Relaxed structures from a DFT study of an adlayer of atomic Cl on Ni(111)

They can include metastable forms and reference structures, such as a clean host or a free molecule. Learned potentials proposed many of the starting structures, and made any amorphous part.

A slab (Cl9Ni64, net moment 42.5 μB), relaxed in rev-vdW-DF2 with the first 32 atoms held:
73
Lattice="9.8909 0 0 -4.9455 8.5658 0 0 0 22.5" pbc="T T F"
Ni 0 0 6
Ni 2.473 0 6
Ni 4.946 0 6
Ni 7.418 0 6
Ni -1.236 2.141 6
Ni 1.236 2.141 6
Ni 3.709 2.141 6
Ni 6.182 2.141 6
Ni -2.473 4.283 6
Ni 0 4.283 6
Ni 2.473 4.283 6
Ni 4.946 4.283 6
Ni -3.709 6.424 6
Ni -1.236 6.424 6
Ni 1.236 6.424 6
Ni 3.709 6.424 6
Ni 0 1.428 8.019
Ni 2.473 1.428 8.019
Ni 4.946 1.428 8.019
Ni 7.418 1.428 8.019
Ni -1.236 3.569 8.019
Ni 1.236 3.569 8.019
Ni 3.709 3.569 8.019
Ni 6.182 3.569 8.019
Ni -2.473 5.71 8.019
Ni 0 5.71 8.019
Ni 2.473 5.71 8.019
Ni 4.946 5.71 8.019
Ni -3.709 7.852 8.019
Ni -1.236 7.852 8.019
Ni 1.236 7.852 8.019
Ni 3.709 7.852 8.019
Ni 1.248 0.706 10.05
Ni 8.648 0.705 10.048
Ni 2.469 2.848 10.017
Ni 7.427 2.848 10.015
Ni 0.004 2.863 10.048
Ni 4.949 2.855 10.024
Ni -1.219 4.993 10.05
Ni 3.716 4.991 10.024
Ni 6.182 4.991 10.024
Ni 0.002 7.136 10.021
Ni 4.949 7.142 10.016
Ni 3.704 0.698 10.052
Ni 6.192 0.698 10.051
Ni 1.225 4.992 10.051
Ni -2.464 7.148 10.05
Ni 2.47 7.148 10.051
Ni 1.264 2.149 12.032
Ni 8.637 2.149 12.022
Ni 3.73 2.156 11.982
Ni 6.173 2.156 11.984
Ni 2.503 4.281 11.984
Ni 7.398 4.28 11.983
Ni -1.236 6.417 12.037
Ni 1.244 6.418 12.036
Ni 3.725 6.395 11.983
Ni 6.175 6.393 11.981
Ni 4.95 8.531 12.027
Ni 0.005 8.562 12.043
Ni 4.949 4.275 12.075
Ni 0.004 4.293 12.265
Ni -2.455 8.55 12.263
Ni 2.464 8.551 12.264
Cl -0.002 1.413 13.765
Cl 0.001 7.119 13.818
Cl 3.267 1.371 13.948
Cl -3.272 7.179 13.948
Cl 6.622 1.365 13.951
Cl -1.586 4.254 13.95
Cl 1.595 4.254 13.951
Cl 3.269 7.175 13.951
Cl 4.949 4.267 14.207

A slab (Cl9Ni64, net moment 42.5 μB), relaxed in rev-vdW-DF2 with the first 32 atoms held:
73
Lattice="9.8909 0 0 -4.9455 8.5658 0 0 0 22.5" pbc="T T F"
Ni 0 0 6
Ni 2.473 0 6
Ni 4.946 0 6
Ni 7.418 0 6
Ni -1.236 2.141 6
Ni 1.236 2.141 6
Ni 3.709 2.141 6
Ni 6.182 2.141 6
Ni -2.473 4.283 6
Ni 0 4.283 6
Ni 2.473 4.283 6
Ni 4.946 4.283 6
Ni -3.709 6.424 6
Ni -1.236 6.424 6
Ni 1.236 6.424 6
Ni 3.709 6.424 6
Ni 0 1.428 8.019
Ni 2.473 1.428 8.019
Ni 4.946 1.428 8.019
Ni 7.418 1.428 8.019
Ni -1.236 3.569 8.019
Ni 1.236 3.569 8.019
Ni 3.709 3.569 8.019
Ni 6.182 3.569 8.019
Ni -2.473 5.71 8.019
Ni 0 5.71 8.019
Ni 2.473 5.71 8.019
Ni 4.946 5.71 8.019
Ni -3.709 7.852 8.019
Ni -1.236 7.852 8.019
Ni 1.236 7.852 8.019
Ni 3.709 7.852 8.019
Ni 3.717 0.709 10.025
Ni 6.184 0.709 10.024
Ni 0.003 2.854 10.02
Ni 4.949 2.861 10.016
Ni 3.704 4.989 10.048
Ni 6.194 4.99 10.049
Ni -2.475 7.132 10.016
Ni 0.005 7.139 10.024
Ni 2.483 7.132 10.016
Ni 4.95 7.147 10.048
Ni 1.226 0.709 10.051
Ni 8.673 0.711 10.051
Ni 2.472 2.866 10.051
Ni 7.428 2.867 10.051
Ni -1.241 4.982 10.051
Ni 1.248 4.982 10.051
Ni 2.505 0 11.984
Ni -1.233 2.137 12.041
Ni 1.245 2.137 12.034
Ni 3.725 2.114 11.984
Ni 6.178 2.112 11.982
Ni 0.006 4.282 12.041
Ni 4.952 4.251 12.029
Ni -3.678 6.435 12.029
Ni -1.213 6.442 11.982
Ni 1.228 6.441 11.984
Ni 3.693 6.433 12.024
Ni 2.455 8.565 11.984
Ni 0.007 8.562 12.074
Ni 0.007 0.013 12.264
Ni -2.452 4.271 12.262
Ni 2.465 4.27 12.264
Cl 0.013 2.848 13.817
Cl 4.955 5.705 13.765
Cl 6.629 2.901 13.947
Cl -1.67 5.658 13.947
Cl 3.285 2.904 13.952
Cl 1.695 5.659 13.951
Cl -3.345 8.551 13.952
Cl 3.365 8.552 13.951
Cl 0.013 8.558 14.206

A slab (Cl10Ni64, net moment 43 μB), relaxed in rev-vdW-DF2 with the first 32 atoms held:
74
Lattice="9.8909 0 0 -4.9455 8.5658 0 0 0 22.5" pbc="T T F"
Ni 0 0 6
Ni 2.473 0 6
Ni 4.946 0 6
Ni 7.418 0 6
Ni -1.236 2.141 6
Ni 1.236 2.141 6
Ni 3.709 2.141 6
Ni 6.182 2.141 6
Ni -2.473 4.283 6
Ni 0 4.283 6
Ni 2.473 4.283 6
Ni 4.946 4.283 6
Ni -3.709 6.424 6
Ni -1.236 6.424 6
Ni 1.236 6.424 6
Ni 3.709 6.424 6
Ni 0 1.428 8.019
Ni 2.473 1.428 8.019
Ni 4.946 1.428 8.019
Ni 7.418 1.428 8.019
Ni -1.236 3.569 8.019
Ni 1.236 3.569 8.019
Ni 3.709 3.569 8.019
Ni 6.182 3.569 8.019
Ni -2.473 5.71 8.019
Ni 0 5.71 8.019
Ni 2.473 5.71 8.019
Ni 4.946 5.71 8.019
Ni -3.709 7.852 8.019
Ni -1.236 7.852 8.019
Ni 1.236 7.852 8.019
Ni 3.709 7.852 8.019
Ni 1.239 0.712 10.045
Ni 3.707 0.695 10.023
Ni -0.003 2.843 10.01
Ni 4.967 2.843 10.019
Ni 2.479 2.877 10.04
Ni -1.238 5.009 10.036
Ni 1.253 4.987 10.028
Ni 3.693 4.98 10.04
Ni 6.197 5.008 10.023
Ni -0.011 7.133 10.036
Ni 2.482 7.147 10.01
Ni 4.948 7.137 10.045
Ni 6.188 0.717 10.055
Ni 8.661 0.71 10.063
Ni 7.418 2.848 10.055
Ni -2.473 7.138 10.069
Ni 1.264 2.173 12.011
Ni 3.737 2.178 11.959
Ni 4.928 4.24 11.959
Ni -2.477 4.291 12.05
Ni 0.05 4.314 11.953
Ni 1.234 6.365 11.953
Ni 3.696 6.385 12.011
Ni -0.009 8.565 12.05
Ni 2.502 0.013 12.077
Ni -1.221 2.131 12.074
Ni 6.186 6.392 12.077
Ni -4.943 8.565 12.095
Ni 2.489 8.557 12.074
Ni 6.184 2.14 12.212
Ni -1.214 6.412 12.217
Ni 2.494 4.271 12.401
Cl 3.74 0.919 13.74
Cl -1.085 3.676 13.695
Cl 6.02 4.867 13.74
Cl 1.219 7.668 13.695
Cl -3.704 7.849 13.823
Cl 8.687 0.695 13.874
Cl 1.692 2.941 14.075
Cl 3.244 5.63 14.075
Cl 6.202 2.13 14.499
Cl -1.219 6.414 14.502

A slab (Cl10Ni64, net moment 42.7 μB), relaxed in rev-vdW-DF2 with the first 32 atoms held:
74
Lattice="9.8909 0 0 -4.9455 8.5658 0 0 0 22.5" pbc="T T F"
Ni 0 0 6
Ni 2.473 0 6
Ni 4.946 0 6
Ni 7.418 0 6
Ni -1.236 2.141 6
Ni 1.236 2.141 6
Ni 3.709 2.141 6
Ni 6.182 2.141 6
Ni -2.473 4.283 6
Ni 0 4.283 6
Ni 2.473 4.283 6
Ni 4.946 4.283 6
Ni -3.709 6.424 6
Ni -1.236 6.424 6
Ni 1.236 6.424 6
Ni 3.709 6.424 6
Ni 0 1.428 8.019
Ni 2.473 1.428 8.019
Ni 4.946 1.428 8.019
Ni 7.418 1.428 8.019
Ni -1.236 3.569 8.019
Ni 1.236 3.569 8.019
Ni 3.709 3.569 8.019
Ni 6.182 3.569 8.019
Ni -2.473 5.71 8.019
Ni 0 5.71 8.019
Ni 2.473 5.71 8.019
Ni 4.946 5.71 8.019
Ni -3.709 7.852 8.019
Ni -1.236 7.852 8.019
Ni 1.236 7.852 8.019
Ni 3.709 7.852 8.019
Ni 1.22 0.714 10.038
Ni 3.725 0.719 10.028
Ni -0.002 2.833 10.027
Ni -1.228 4.997 10.003
Ni 1.259 4.984 10.018
Ni 6.176 4.983 10.015
Ni -2.471 7.137 10.003
Ni -0.004 7.144 10.029
Ni 2.492 7.15 10.026
Ni 4.941 7.149 10.043
Ni 6.179 0.712 10.063
Ni 8.65 0.714 10.075
Ni 2.478 2.855 10.061
Ni 4.948 2.853 10.065
Ni 7.417 2.852 10.051
Ni 3.707 4.988 10.059
Ni -2.435 4.316 12.022
Ni 0.028 4.316 11.959
Ni -1.216 6.423 12.028
Ni 1.207 6.387 11.951
Ni -3.665 6.46 11.962
Ni -2.472 8.504 11.95
Ni 1.221 2.138 12.065
Ni 3.724 2.123 12.08
Ni 6.186 2.146 12.095
Ni -1.207 2.159 12.087
Ni 4.966 4.278 12.084
Ni 3.704 6.427 12.064
Ni -0.024 8.51 12.137
Ni 2.468 8.525 12.084
Ni 2.473 4.275 12.213
Ni -4.933 8.552 12.22
Cl 2.446 1.206 13.691
Cl 5.105 5.813 13.723
Cl 2.273 6.973 13.731
Cl 7.434 1.434 13.807
Cl 0.003 3.083 13.767
Cl 4.988 2.868 13.856
Cl -1.826 5.46 13.911
Cl -0.203 8.223 14.336
Cl 2.495 4.237 14.5
Cl 4.932 8.549 14.502

A slab (Cl10Ni64, net moment 42.4 μB), relaxed in rev-vdW-DF2 with the first 32 atoms held:
74
Lattice="9.8909 0 0 -4.9455 8.5658 0 0 0 22.5" pbc="T T F"
Ni 0 0 6
Ni 2.473 0 6
Ni 4.946 0 6
Ni 7.418 0 6
Ni -1.236 2.141 6
Ni 1.236 2.141 6
Ni 3.709 2.141 6
Ni 6.182 2.141 6
Ni -2.473 4.283 6
Ni 0 4.283 6
Ni 2.473 4.283 6
Ni 4.946 4.283 6
Ni -3.709 6.424 6
Ni -1.236 6.424 6
Ni 1.236 6.424 6
Ni 3.709 6.424 6
Ni 0 1.428 8.019
Ni 2.473 1.428 8.019
Ni 4.946 1.428 8.019
Ni 7.418 1.428 8.019
Ni -1.236 3.569 8.019
Ni 1.236 3.569 8.019
Ni 3.709 3.569 8.019
Ni 6.182 3.569 8.019
Ni -2.473 5.71 8.019
Ni 0 5.71 8.019
Ni 2.473 5.71 8.019
Ni 4.946 5.71 8.019
Ni -3.709 7.852 8.019
Ni -1.236 7.852 8.019
Ni 1.236 7.852 8.019
Ni 3.709 7.852 8.019
Ni 2.478 7.14 9.942
Ni 1.236 0.715 10.029
Ni 3.716 0.716 10.03
Ni 6.157 0.725 10.034
Ni 8.686 0.727 10.036
Ni 2.477 2.857 10.043
Ni 1.244 4.961 10.038
Ni 3.706 4.961 10.037
Ni 6.179 4.994 10.05
Ni -0.026 7.154 10.029
Ni 4.979 7.155 10.03
Ni -0.012 2.861 10.067
Ni 4.965 2.861 10.066
Ni 7.422 2.854 10.072
Ni -1.228 4.994 10.05
Ni -2.469 7.119 10.063
Ni 1.302 6.463 11.873
Ni 3.656 6.462 11.873
Ni 2.477 8.502 11.887
Ni 1.219 2.152 12.016
Ni 3.739 2.154 12.018
Ni -2.466 4.281 12.049
Ni -2.467 8.538 11.993
Ni 6.18 2.109 12.129
Ni 8.668 2.11 12.135
Ni 0.045 4.282 12.135
Ni 4.913 4.281 12.133
Ni -1.192 6.462 12.11
Ni 6.15 6.462 12.111
Ni -4.919 8.56 12.203
Ni -0.015 8.561 12.198
Ni 2.479 4.264 12.272
Cl 2.48 1.396 13.641
Cl 7.427 0.92 13.742
Cl 0.498 5.913 13.717
Cl 4.461 5.914 13.72
Cl -2.467 5.737 13.851
Cl -0.416 3.072 13.97
Cl 5.376 3.071 13.968
Cl -4.726 8.503 14.483
Cl -0.202 8.503 14.481
Cl 2.481 4.088 14.622

A slab (Cl10Ni64, net moment 42.4 μB), relaxed in rev-vdW-DF2 with the first 32 atoms held:
74
Lattice="9.8909 0 0 -4.9455 8.5658 0 0 0 22.5" pbc="T T F"
Ni 0 0 6
Ni 2.473 0 6
Ni 4.946 0 6
Ni 7.418 0 6
Ni -1.236 2.141 6
Ni 1.236 2.141 6
Ni 3.709 2.141 6
Ni 6.182 2.141 6
Ni -2.473 4.283 6
Ni 0 4.283 6
Ni 2.473 4.283 6
Ni 4.946 4.283 6
Ni -3.709 6.424 6
Ni -1.236 6.424 6
Ni 1.236 6.424 6
Ni 3.709 6.424 6
Ni 0 1.428 8.019
Ni 2.473 1.428 8.019
Ni 4.946 1.428 8.019
Ni 7.418 1.428 8.019
Ni -1.236 3.569 8.019
Ni 1.236 3.569 8.019
Ni 3.709 3.569 8.019
Ni 6.182 3.569 8.019
Ni -2.473 5.71 8.019
Ni 0 5.71 8.019
Ni 2.473 5.71 8.019
Ni 4.946 5.71 8.019
Ni -3.709 7.852 8.019
Ni -1.236 7.852 8.019
Ni 1.236 7.852 8.019
Ni 3.709 7.852 8.019
Ni 6.187 4.998 9.943
Ni 6.186 0.716 10.043
Ni 4.953 2.819 10.038
Ni 7.415 2.819 10.037
Ni -0.002 2.852 10.05
Ni -1.203 5.013 10.03
Ni 3.684 5.012 10.029
Ni -0.001 7.139 10.029
Ni 2.48 7.14 10.03
Ni 4.921 7.148 10.034
Ni -2.441 7.151 10.037
Ni 1.241 0.712 10.072
Ni 3.698 0.719 10.067
Ni 8.674 0.719 10.067
Ni 2.481 2.852 10.05
Ni 1.24 4.977 10.063
Ni 5.01 4.321 11.874
Ni 7.365 4.32 11.874
Ni 6.187 6.36 11.888
Ni 4.928 0.01 12.017
Ni 7.449 0.012 12.018
Ni 1.243 2.139 12.048
Ni 1.242 6.396 11.992
Ni 3.753 2.14 12.135
Ni 8.622 2.139 12.133
Ni -0.032 4.319 12.111
Ni 2.517 4.32 12.11
Ni -2.46 8.534 12.134
Ni 4.945 8.533 12.128
Ni -1.21 6.417 12.202
Ni 3.694 6.419 12.197
Ni 6.188 2.123 12.271
Cl 1.244 7.819 13.641
Cl -1.721 3.771 13.72
Cl 4.207 3.769 13.719
Cl -3.7 7.342 13.743
Cl 1.243 3.593 13.851
Cl 3.295 0.927 13.969
Cl 9.085 0.927 13.967
Cl -1.015 6.36 14.483
Cl 3.507 6.36 14.48
Cl 6.191 1.944 14.619

A slab (Cl11Ni64, net moment 43 μB), relaxed in rev-vdW-DF2 with the first 32 atoms held:
75
Lattice="9.8909 0 0 -4.9455 8.5658 0 0 0 22.5" pbc="T T F"
Ni 0 0 6
Ni 2.473 0 6
Ni 4.946 0 6
Ni 7.418 0 6
Ni -1.236 2.141 6
Ni 1.236 2.141 6
Ni 3.709 2.141 6
Ni 6.182 2.141 6
Ni -2.473 4.283 6
Ni 0 4.283 6
Ni 2.473 4.283 6
Ni 4.946 4.283 6
Ni -3.709 6.424 6
Ni -1.236 6.424 6
Ni 1.236 6.424 6
Ni 3.709 6.424 6
Ni 0 1.428 8.019
Ni 2.473 1.428 8.019
Ni 4.946 1.428 8.019
Ni 7.418 1.428 8.019
Ni -1.236 3.569 8.019
Ni 1.236 3.569 8.019
Ni 3.709 3.569 8.019
Ni 6.182 3.569 8.019
Ni -2.473 5.71 8.019
Ni 0 5.71 8.019
Ni 2.473 5.71 8.019
Ni 4.946 5.71 8.019
Ni -3.709 7.852 8.019
Ni -1.236 7.852 8.019
Ni 1.236 7.852 8.019
Ni 3.709 7.852 8.019
Ni 3.712 0.713 10.048
Ni 8.661 0.713 10.048
Ni 4.956 2.832 10.027
Ni 7.414 2.832 10.025
Ni -1.218 5.012 10.025
Ni 1.24 4.992 10.048
Ni 3.7 5.012 10.025
Ni 6.187 4.994 9.974
Ni -2.447 7.141 10.027
Ni 4.928 7.139 10.025
Ni 1.24 0.718 10.05
Ni 6.186 0.71 10.057
Ni 2.471 2.85 10.05
Ni 0.009 2.85 10.051
Ni 0.006 7.136 10.057
Ni 2.474 7.137 10.058
Ni 5.01 4.313 11.925
Ni 7.366 4.313 11.925
Ni 6.188 6.354 11.925
Ni 4.931 0.008 12.059
Ni 7.446 0.009 12.065
Ni 8.647 2.15 12.059
Ni 3.73 2.151 12.059
Ni -0.011 4.285 12.059
Ni 2.499 4.285 12.054
Ni 1.242 6.395 12.065
Ni -2.471 8.543 12.059
Ni 4.957 8.542 12.054
Ni 1.244 2.137 12.18
Ni 6.188 2.159 12.218
Ni -1.249 6.41 12.218
Ni 3.734 6.41 12.217
Cl -1.487 3.714 13.682
Cl 3.976 3.714 13.684
Cl -3.701 7.549 13.684
Cl 1.243 7.848 13.739
Cl 3.671 0.736 13.779
Cl 8.707 0.734 13.78
Cl 1.245 4.942 13.78
Cl 1.241 2.139 14.446
Cl 6.19 2.163 14.557
Cl -1.251 6.407 14.557
Cl 3.742 6.405 14.556

A slab (Cl11Ni64, net moment 42.4 μB), relaxed in rev-vdW-DF2 with the first 32 atoms held:
75
Lattice="9.8909 0 0 -4.9455 8.5658 0 0 0 22.5" pbc="T T F"
Ni 0 0 6
Ni 2.473 0 6
Ni 4.946 0 6
Ni 7.418 0 6
Ni -1.236 2.141 6
Ni 1.236 2.141 6
Ni 3.709 2.141 6
Ni 6.182 2.141 6
Ni -2.473 4.283 6
Ni 0 4.283 6
Ni 2.473 4.283 6
Ni 4.946 4.283 6
Ni -3.709 6.424 6
Ni -1.236 6.424 6
Ni 1.236 6.424 6
Ni 3.709 6.424 6
Ni 0 1.428 8.019
Ni 2.473 1.428 8.019
Ni 4.946 1.428 8.019
Ni 7.418 1.428 8.019
Ni -1.236 3.569 8.019
Ni 1.236 3.569 8.019
Ni 3.709 3.569 8.019
Ni 6.182 3.569 8.019
Ni -2.473 5.71 8.019
Ni 0 5.71 8.019
Ni 2.473 5.71 8.019
Ni 4.946 5.71 8.019
Ni -3.709 7.852 8.019
Ni -1.236 7.852 8.019
Ni 1.236 7.852 8.019
Ni 3.709 7.852 8.019
Ni 6.184 0.713 10.05
Ni 8.654 0.696 10.017
Ni 0.019 2.844 10.012
Ni 4.95 2.837 10.024
Ni 7.408 2.863 10.046
Ni -1.248 5.002 10.046
Ni 1.252 5.006 10.017
Ni 3.705 5.01 10.034
Ni 6.196 4.989 10.009
Ni -2.455 7.143 10.024
Ni 0.002 7.136 10.05
Ni 4.932 7.135 10.034
Ni 1.243 0.719 10.051
Ni 3.714 0.711 10.057
Ni 2.472 2.847 10.051
Ni 2.472 7.138 10.07
Ni -1.219 2.192 11.946
Ni -0.035 4.243 11.946
Ni 5.016 4.309 11.941
Ni 6.194 6.35 11.942
Ni 2.474 4.291 12.043
Ni 4.939 8.561 12.043
Ni 7.458 0.022 12.065
Ni 3.732 2.14 12.064
Ni 6.208 2.166 12.134
Ni -2.461 4.276 12.143
Ni -1.245 6.389 12.135
Ni 1.237 6.378 12.065
Ni -2.46 8.546 12.064
Ni 0.003 8.564 12.072
Ni 1.245 2.136 12.213
Ni 3.728 6.413 12.218
Cl 8.708 0.978 13.717
Cl 3.905 3.716 13.675
Cl 1.034 4.818 13.717
Cl -3.74 7.61 13.675
Cl 3.72 0.707 13.833
Cl 1.267 7.834 13.778
Cl 1.297 2.106 14.524
Cl 6.239 2.244 14.537
Cl -2.467 4.281 14.46
Cl -1.297 6.325 14.534
Cl 3.692 6.434 14.525

A slab (Cl11Ni64, net moment 43.4 μB), relaxed in rev-vdW-DF2 with the first 32 atoms held:
75
Lattice="9.8909 0 0 -4.9455 8.5658 0 0 0 22.5" pbc="T T F"
Ni 0 0 6
Ni 2.473 0 6
Ni 4.946 0 6
Ni 7.418 0 6
Ni -1.236 2.141 6
Ni 1.236 2.141 6
Ni 3.709 2.141 6
Ni 6.182 2.141 6
Ni -2.473 4.283 6
Ni 0 4.283 6
Ni 2.473 4.283 6
Ni 4.946 4.283 6
Ni -3.709 6.424 6
Ni -1.236 6.424 6
Ni 1.236 6.424 6
Ni 3.709 6.424 6
Ni 0 1.428 8.019
Ni 2.473 1.428 8.019
Ni 4.946 1.428 8.019
Ni 7.418 1.428 8.019
Ni -1.236 3.569 8.019
Ni 1.236 3.569 8.019
Ni 3.709 3.569 8.019
Ni 6.182 3.569 8.019
Ni -2.473 5.71 8.019
Ni 0 5.71 8.019
Ni 2.473 5.71 8.019
Ni 4.946 5.71 8.019
Ni -3.709 7.852 8.019
Ni -1.236 7.852 8.019
Ni 1.236 7.852 8.019
Ni 3.709 7.852 8.019
Ni 1.23 0.71 10.044
Ni 3.715 0.711 10.043
Ni 6.174 0.709 10.048
Ni 8.663 0.709 10.049
Ni 7.418 2.837 10.005
Ni -0.001 2.856 10.041
Ni 2.473 2.863 10.043
Ni 4.947 2.856 10.04
Ni -1.221 5.006 10.005
Ni 1.245 4.993 10.048
Ni 3.701 4.993 10.048
Ni 6.165 5.006 10.005
Ni -2.473 7.137 10.041
Ni 0.001 7.148 10.047
Ni 2.473 7.138 10.041
Ni 4.945 7.148 10.048
Ni -2.472 4.283 11.906
Ni 1.216 2.154 12.031
Ni 3.73 2.154 12.031
Ni 1.242 6.428 12.037
Ni 3.704 6.428 12.038
Ni -2.473 8.54 12.031
Ni 2.473 8.56 12.039
Ni -1.226 2.155 12.055
Ni 6.172 2.155 12.055
Ni -0.007 4.269 12.053
Ni 4.952 4.268 12.054
Ni -3.693 6.426 12.055
Ni -1.252 6.425 12.054
Ni 0.001 0.001 12.202
Ni 4.944 0.001 12.198
Ni 2.472 4.282 12.202
Cl 2.473 1.427 13.698
Cl 7.418 1.483 13.777
Cl -0.075 2.899 13.846
Cl 5.021 2.899 13.847
Cl -0.047 5.683 13.775
Cl 4.992 5.683 13.776
Cl -2.473 7.049 13.847
Cl 2.473 7.138 13.762
Cl 0.004 0.004 14.508
Cl 4.939 0.004 14.505
Cl 2.472 4.278 14.508
